Relaxed point defects in BaZnO2 (P3121)

Each is one defect in a periodic cell, named by the atoms that it adds and removes. Nearby atoms may have rearranged, and its site needn't be the most stable one. Unless it was free, the lattice is the bulk crystal's, which may come from another functional.

One Zn vacancy (Ba18O36Zn17, net moment 2 μB), relaxed in r2SCAN:
71
Lattice="-8.8218 -5.0933 0 8.8218 -5.0933 0 0 0 13.4546" pbc="T T T"
O -5.824 -5.54 0.573
O -0.111 -5.492 0.7
O 5.914 -5.46 0.724
Ba 1.078 -3.067 0.94
Ba -1.876 -8.144 1.004
Ba -5.048 -3.183 1.103
O 0.863 -8.191 1.156
O 3.69 -3.382 1.197
O -2.271 -3.353 1.251
Zn -1.432 -4.833 2.096
Zn 4.556 -4.834 2.096
O -2.27 -6.313 2.941
O 3.689 -6.286 2.995
O 0.865 -1.476 3.038
Ba -5.046 -6.487 3.092
Ba -1.875 -1.523 3.188
Ba 1.078 -6.598 3.251
O -0.111 -4.174 3.492
O 5.913 -4.207 3.467
O -5.817 -4.131 3.619
Zn -2.147 -7.763 4.323
Zn 3.819 -7.737 4.406
Zn 0.842 -2.831 4.419
O -0.386 -7.745 5.156
O 2.547 -2.721 5.222
O -3.268 -2.581 5.197
Ba -7.651 -4.832 5.341
Ba -1.872 -4.833 5.485
Ba 4.175 -4.797 5.453
O -3.328 -7.016 5.76
O 2.573 -6.898 5.775
O -0.346 -1.956 5.769
Zn -5.052 -6.942 6.582
Zn 0.826 -6.946 6.567
Zn -2.07 -1.848 6.61
O -5.968 -5.481 7.41
O -0.097 -5.482 7.416
O 5.869 -5.467 7.448
Ba -1.876 -8.16 7.703
Ba -4.866 -3.067 7.705
Ba 1.065 -3.093 7.739
O 0.755 -8.401 7.968
O -2.232 -3.331 7.975
O 3.698 -3.319 7.987
Zn -7.28 -4.834 8.822
Zn -1.39 -4.834 8.823
Zn 4.531 -4.834 8.824
O -2.232 -6.337 9.67
O 3.698 -6.349 9.66
O 0.755 -1.267 9.678
Ba -4.866 -6.601 9.942
Ba 1.064 -6.576 9.908
Ba -1.877 -1.508 9.943
O -5.969 -4.187 10.236
O -0.096 -4.187 10.229
O 5.867 -4.201 10.2
Zn -2.071 -7.819 11.036
Zn 3.769 -7.82 11.065
Zn 0.826 -2.723 11.079
O -0.347 -7.71 11.878
O 2.573 -2.771 11.871
O -3.328 -2.653 11.886
Ba 4.174 -4.871 12.194
Ba -1.87 -4.833 12.16
Ba -7.657 -4.835 12.301
O -3.268 -7.083 12.45
O 2.546 -6.949 12.425
O -0.388 -1.924 12.488
Zn -5.004 -7.024 13.24
Zn 0.841 -6.837 13.228
Zn -2.148 -1.905 13.323
